Relaxed crystal structures

Cs2CdCl2F2 (I4/mmm), relaxed in r2SCAN+rVV10:
{"group": "I4/mmm", "cell": {"a": 4.725, "c": 16.087}, "sites": [["Cs", "4e", 0, 0, 0.3744], ["Cd", "2a", 0, 0, 0], ["Cl", "4e", 0, 0, 0.1576], ["F", "4c", 0, 0.5, 0]]}

Cs2PdClF3 (Amm2), relaxed in r2SCAN+rVV10:
{"group": "Amm2", "cell": {"a": 4.071, "b": 10.234, "c": 8.39}, "sites": [["Pd", "2a", 0, 0, 0], ["Cs", "4e", 0.5, 0.2839, 0.223], ["Cl", "2a", 0, 0, 0.2722], ["F", "2a", 0, 0, 0.7617], ["F", "4d", 0, 0.1924, 0.9921]]}

CsClF2 (P4/mmm), relaxed in r2SCAN+rVV10:
{"group": "P4/mmm", "cell": {"a": 3.944, "c": 6.312}, "sites": [["Cs", "1a", 0, 0, 0], ["Cl", "1d", 0.5, 0.5, 0.5], ["F", "2h", 0.5, 0.5, 0.2032]]}

Cs3PdClF4 (Imm2), relaxed in r2SCAN+rVV10:
{"group": "Imm2", "cell": {"a": 4.194, "b": 6.405, "c": 19.468}, "sites": [["Pd", "2a", 0, 0, 0], ["Cs", "2a", 0, 0, 0.5154], ["Cs", "2b", 0, 0.5, 0.6585], ["Cs", "2b", 0, 0.5, 0.3447], ["Cl", "2a", 0, 0, 0.7114], ["F", "4d", 0, 0.2125, 0.0723], ["F", "4d", 0, 0.2207, 0.9294]]}

Cs3PdClF4 (P2/m), relaxed in r2SCAN+rVV10:
{"group": "P2/m", "cell": {"a": 6.234, "b": 4.139, "c": 11.048, "beta": 105.96}, "sites": [["Cs", "1a", 0, 0, 0], ["Cs", "2m", 0.3403, 0, 0.6999], ["Pd", "1e", 0.5, 0.5, 0], ["Cl", "1f", 0, 0.5, 0.5], ["F", "2n", 0.2134, 0.5, 0.8692], ["F", "2n", 0.3459, 0.5, 0.1333]]}

Cs3RhCl2F4 (I4/m), relaxed in r2SCAN+rVV10:
{"group": "I4/m", "cell": {"a": 6.719, "c": 10.961}, "sites": [["Rh", "2a", 0, 0, 0], ["Cs", "2b", 0, 0, 0.5], ["Cs", "4d", 0, 0.5, 0.25], ["Cl", "4e", 0, 0, 0.2109], ["F", "8h", 0.2673, 0.1313, 0]]}

Cs3RhClF5 (Cm), relaxed in r2SCAN+rVV10:
{"group": "Cm", "cell": {"a": 11.3, "b": 6.469, "c": 6.971, "beta": 115.55}, "sites": [["Cs", "2a", 0, 0, 0], ["Cs", "2a", 0.1901, 0, 0.6519], ["Cs", "2a", 0.4424, 0, 0.3484], ["Rh", "2a", 0.7296, 0, 0.1664], ["Cl", "2a", 0.5183, 0, 0.892], ["F", "2a", 0.9152, 0, 0.3869], ["F", "4b", 0.1883, 0.281, 0.3294], ["F", "4b", 0.2748, 0.279, 0.0106]]}

Cs3RhClF5 (P21/m), relaxed in r2SCAN+rVV10:
{"group": "P2_1/m", "cell": {"a": 6.907, "b": 6.477, "c": 10.225, "beta": 99.28}, "sites": [["Cs", "2e", 0.1828, 0.25, 0.0277], ["Cs", "2e", 0.2452, 0.25, 0.4902], ["Cs", "2e", 0.7218, 0.25, 0.2657], ["Rh", "2e", 0.7632, 0.25, 0.7276], ["Cl", "2e", 0.6606, 0.25, 0.9341], ["F", "2e", 0.836, 0.25, 0.5472], ["F", "4f", 0.0343, 0.5316, 0.2203], ["F", "4f", 0.4346, 0.5324, 0.3285]]}

Cs3RhClF5 (C2/m), relaxed in r2SCAN+rVV10:
{"group": "C2/m", "cell": {"a": 11.514, "b": 6.503, "c": 13.574, "beta": 117.57}, "sites": [["Rh", "4i", 0.0419, 0, 0.2648], ["Cs", "2b", 0, 0.5, 0], ["Cs", "2d", 0, 0.5, 0.5], ["Cs", "4i", 0.3064, 0, 0.1772], ["Cs", "4i", 0.7628, 0, 0.3769], ["Cl", "4i", 0.8321, 0, 0.1152], ["F", "4i", 0.2247, 0, 0.3886], ["F", "8j", 0.498, 0.2864, 0.3468], ["F", "8j", 0.5925, 0.2778, 0.191]]}
